Relaxed surfaces of CuTaO3 (C2/m)

Miller indices refer to the conventional cell with roughly a = 9.6 Å, b = 8.6 Å, c = 6.8 Å, beta = 90.2°. A slab's termination, or an adsorbate's site, needn't be the most stable one. Unless it was free, the lattice is the bulk crystal's, which may come from another functional.

A (110) slab with CO added as an adsorbate (1 C, 8 Cu, 25 O and 8 Ta atoms), relaxed in r2SCAN with the first 20 atoms held:
42
Lattice="6.3937 0 0 -0.0182 6.7618 0 0 0 26.755" pbc="T T F"
O 2.093 5.39 6.094
Cu 1.478 0.293 6.431
O 6.153 4.082 6.579
O 0.832 1.994 6.726
O 3.52 3.03 6.695
Cu 5.503 5.762 6.751
Ta 1.768 3.815 6.928
O 4.897 0.642 6.994
Ta 5.253 2.398 7.221
O 1.758 4.146 8.769
O 5.324 2.659 9.106
O 2.287 6.627 10.162
Ta 1.783 4.938 10.527
O 6.14 5.125 10.483
Cu 1.569 1.378 10.764
Ta 5.241 3.378 10.858
O 3.532 4.116 10.852
Cu 5.512 6.76 11.143
O 0.902 2.997 11.307
O 4.796 1.631 11.681
O 1.576 5.131 12.573
O 5.472 3.762 12.952
Cu 0.86 0.005 13.11
O 2.841 2.65 13.403
Ta 1.132 3.388 13.404
Cu 4.796 5.381 13.473
Ta 4.587 1.817 13.725
O 0.231 1.641 13.774
O 4.069 0.128 14.071
O 1.061 4.128 15.151
O 4.595 2.57 15.499
Ta 1.158 4.281 17.047
Ta 4.684 2.837 17.348
O 1.365 6.064 17.327
O 0.286 2.501 17.436
O 2.892 3.654 17.563
O 5.587 4.615 17.727
Cu 4.961 6.34 18.004
O 4.378 1.278 18.243
Cu 1.028 0.836 18.374
C 1.428 1.155 20.078
O 1.728 1.329 21.161

A (110) slab (8 Cu, 24 O and 8 Ta atoms), relaxed in HSE06+D4 with the first 20 atoms held:
40
Lattice="6.3937 0 0 -0.0182 6.7618 0 0 0 26.755" pbc="T T F"
O 2.093 5.39 6.094
Cu 1.478 0.293 6.431
O 6.153 4.082 6.579
O 0.832 1.994 6.726
O 3.52 3.03 6.695
Cu 5.503 5.762 6.751
Ta 1.768 3.815 6.928
O 4.897 0.642 6.994
Ta 5.253 2.398 7.221
O 1.758 4.146 8.769
O 5.324 2.659 9.106
O 2.287 6.627 10.162
Ta 1.783 4.938 10.527
O 6.14 5.125 10.483
Cu 1.569 1.378 10.764
Ta 5.241 3.378 10.858
O 3.532 4.116 10.852
Cu 5.512 6.76 11.143
O 0.902 2.997 11.307
O 4.796 1.631 11.681
O 1.584 5.111 12.561
O 5.471 3.746 12.935
Cu 0.928 6.752 13.201
O 2.833 2.625 13.397
Ta 1.133 3.364 13.372
Cu 4.746 5.327 13.543
Ta 4.594 1.818 13.71
O 0.232 1.634 13.771
O 4.099 0.14 14.09
O 1.039 4.131 15.098
O 4.617 2.623 15.453
Ta 1.108 4.39 16.976
O 1.473 6.13 17.224
Ta 4.603 2.978 17.281
O 5.525 4.79 17.448
Cu 0.922 1.045 17.46
O 2.842 3.752 17.475
O 0.217 2.717 17.616
Cu 4.837 6.484 17.784
O 4.282 1.426 18.136

A (110) slab with CO added as an adsorbate (1 C, 8 Cu, 25 O and 8 Ta atoms), relaxed in HSE06+D4 with the first 20 atoms held:
42
Lattice="6.3937 0 0 -0.0182 6.7618 0 0 0 26.755" pbc="T T F"
O 2.093 5.39 6.094
Cu 1.478 0.293 6.431
O 6.153 4.082 6.579
O 0.832 1.994 6.726
O 3.52 3.03 6.695
Cu 5.503 5.762 6.751
Ta 1.768 3.815 6.928
O 4.897 0.642 6.994
Ta 5.253 2.398 7.221
O 1.758 4.146 8.769
O 5.324 2.659 9.106
O 2.287 6.627 10.162
Ta 1.783 4.938 10.527
O 6.14 5.125 10.483
Cu 1.569 1.378 10.764
Ta 5.241 3.378 10.858
O 3.532 4.116 10.852
Cu 5.512 6.76 11.143
O 0.902 2.997 11.307
O 4.796 1.631 11.681
O 1.581 5.114 12.559
O 5.471 3.746 12.938
Cu 0.923 6.755 13.201
O 2.833 2.629 13.394
Ta 1.134 3.368 13.378
Cu 4.74 5.327 13.53
Ta 4.591 1.813 13.707
O 0.23 1.64 13.772
O 4.088 0.136 14.079
O 1.063 4.151 15.102
O 4.599 2.597 15.46
Ta 1.157 4.328 16.989
Ta 4.692 2.891 17.296
O 1.381 6.095 17.272
O 0.287 2.564 17.412
O 2.891 3.694 17.493
O 5.579 4.668 17.625
Cu 4.914 6.388 17.916
O 4.372 1.353 18.2
Cu 1.244 0.955 18.26
C 1.835 1.3 19.937
O 2.233 1.489 20.975
